Relaxed structures from a DFT study of P on Ge's site at the extrinsic stacking fault on (111) in Ge (Fd-3m)

They can include metastable forms, forms that only their symmetry keeps from distorting, and reference structures, such as a clean host or a free molecule. Many lattices were held, and may come from another functional. Learned potentials proposed many of the starting structures, and made any amorphous part.

A periodic cell with the fault and a point defect at one site (167 Ge and 1 P atoms), relaxed in r2SCAN:
168
Lattice="12.0491 -6.9566 0 0 13.9131 0 0 0 22.9983" pbc="T T T"
Ge 6.025 -3.479 2.442
Ge 10.034 -3.471 2.446
Ge 0.001 0 2.407
Ge 4.027 0.002 2.446
Ge 8.033 0 2.438
Ge 2.016 3.486 2.446
Ge 6.025 3.478 2.441
Ge 10.039 3.468 2.446
Ge 0.001 6.956 2.441
Ge 4.017 6.956 2.438
Ge 8.023 6.959 2.446
Ge 2.012 10.424 2.446
Ge 2.019 -1.166 3.236
Ge 0.001 2.331 3.236
Ge 10.031 5.791 3.236
Ge 8.031 -4.637 3.264
Ge 6.032 -1.162 3.263
Ge 10.041 -1.153 3.263
Ge 4.02 2.32 3.264
Ge 8.028 2.314 3.263
Ge 2.01 5.804 3.263
Ge 6.019 5.794 3.263
Ge 0.001 9.272 3.264
Ge 4.022 9.271 3.263
Ge 8.032 -4.637 5.722
Ge 1.997 -1.153 5.706
Ge 6.026 -1.158 5.721
Ge 10.04 -1.16 5.72
Ge 0.001 2.305 5.706
Ge 4.019 2.319 5.722
Ge 8.035 2.318 5.721
Ge 2.011 5.796 5.721
Ge 6.025 5.798 5.72
Ge 10.054 5.804 5.706
Ge 0.001 9.274 5.722
Ge 4.016 9.274 5.721
Ge 10.041 -5.797 6.538
Ge 4.011 -2.316 6.528
Ge 8.033 -2.319 6.543
Ge 2.01 1.16 6.538
Ge 6.026 1.16 6.543
Ge 10.042 1.158 6.543
Ge 0.001 4.631 6.528
Ge 4.018 4.637 6.543
Ge 8.039 4.641 6.528
Ge 2.009 8.115 6.543
Ge 6.024 8.116 6.543
Ge 0.001 11.593 6.538
Ge 10.043 -5.798 9.021
Ge 4.014 -2.317 9.014
Ge 8.033 -2.318 9.024
Ge 2.007 1.158 9.021
Ge 6.026 1.159 9.024
Ge 10.042 1.159 9.024
Ge 0.001 4.633 9.013
Ge 4.017 4.638 9.024
Ge 8.037 4.64 9.014
Ge 2.009 8.115 9.024
Ge 6.025 8.116 9.024
Ge 0.001 11.596 9.021
Ge 8.034 -4.638 9.84
Ge 2.009 -1.159 9.841
Ge 6.023 -1.161 9.84
Ge 10.044 -1.161 9.839
Ge 0.001 2.318 9.84
Ge 4.016 2.318 9.84
Ge 8.034 2.321 9.839
Ge 2.007 5.795 9.839
Ge 6.027 5.796 9.839
Ge 10.042 5.797 9.84
Ge 0.001 9.276 9.84
Ge 4.017 9.278 9.839
Ge 8.034 -4.638 12.293
Ge 2.009 -1.16 12.294
Ge 6.025 -1.162 12.294
Ge 10.044 -1.159 12.294
Ge 0 2.319 12.294
Ge 4.016 2.318 12.293
Ge 8.032 2.321 12.294
Ge 2.007 5.797 12.294
Ge 6.026 5.795 12.294
Ge 10.041 5.797 12.294
Ge 0.001 9.277 12.293
Ge 4.019 9.277 12.294
Ge 6.028 -3.48 13.116
Ge 10.041 -3.478 13.113
Ge 0.001 0 13.11
Ge 4.018 0 13.113
Ge 8.034 0 13.108
Ge 2.009 3.478 13.113
Ge 6.022 3.476 13.116
Ge 10.042 3.478 13.113
Ge 0.001 6.96 13.116
Ge 4.017 6.956 13.108
Ge 8.033 6.957 13.113
Ge 2.009 10.434 13.113
Ge 6.031 -3.482 15.601
Ge 10.041 -3.476 15.594
Ge 0.001 0 15.591
Ge 4.019 -0.001 15.595
Ge 8.033 0 15.591
Ge 2.009 3.48 15.594
Ge 6.019 3.475 15.601
Ge 10.04 3.477 15.594
Ge 0.001 6.963 15.601
Ge 4.017 6.957 15.591
Ge 8.031 6.956 15.594
Ge 2.011 10.434 15.594
Ge 8.041 -4.642 16.425
Ge 2.01 -1.16 16.408
Ge 6.028 -1.161 16.414
Ge 10.042 -1.157 16.414
Ge 0.001 2.32 16.408
Ge 4.008 2.314 16.426
Ge 8.031 2.318 16.414
Ge 2.009 5.8 16.414
Ge 6.023 5.796 16.414
Ge 10.041 5.797 16.408
Ge 0.001 9.285 16.425
Ge 4.019 9.274 16.414
Ge 8.039 -4.641 18.892
Ge 2.016 -1.164 18.866
Ge 6.028 -1.161 18.873
Ge 10.041 -1.156 18.873
Ge 0.001 2.327 18.866
Ge 4.011 2.316 18.892
Ge 8.03 2.317 18.873
Ge 2.009 5.801 18.873
Ge 6.022 5.796 18.873
Ge 10.034 5.793 18.866
Ge 0 9.282 18.892
Ge 4.02 9.273 18.873
Ge 10.063 -5.809 19.693
Ge 4.022 -2.322 19.691
Ge 8.037 -2.319 19.696
Ge 1.988 1.147 19.693
Ge 6.023 1.156 19.696
Ge 10.039 1.162 19.696
Ge 0 4.643 19.691
Ge 4.013 4.638 19.696
Ge 8.028 4.635 19.691
Ge 2.011 8.119 19.696
Ge 6.027 8.112 19.696
Ge 0.001 11.619 19.693
Ge 4.029 -2.326 22.149
Ge 8.022 4.631 22.149
Ge 0.001 4.651 22.149
Ge 10.064 -5.811 22.168
Ge 8.042 -2.33 22.153
Ge 1.986 1.146 22.168
Ge 6.011 1.157 22.154
Ge 10.046 1.172 22.153
Ge 4.008 4.627 22.153
Ge 2.004 8.129 22.154
Ge 6.039 8.113 22.153
Ge 0.001 11.62 22.168
Ge 6.033 -3.483 22.982
Ge 10.063 -3.477 22.989
P 0.001 0 22.974
Ge 4.008 -0.02 22.99
Ge 8.033 0 22.978
Ge 1.987 3.48 22.99
Ge 6.017 3.474 22.981
Ge 10.029 3.496 22.99
Ge 8.043 6.937 22.99
Ge 0 6.966 22.981
Ge 4.017 6.957 22.978
Ge 2.022 10.452 22.99
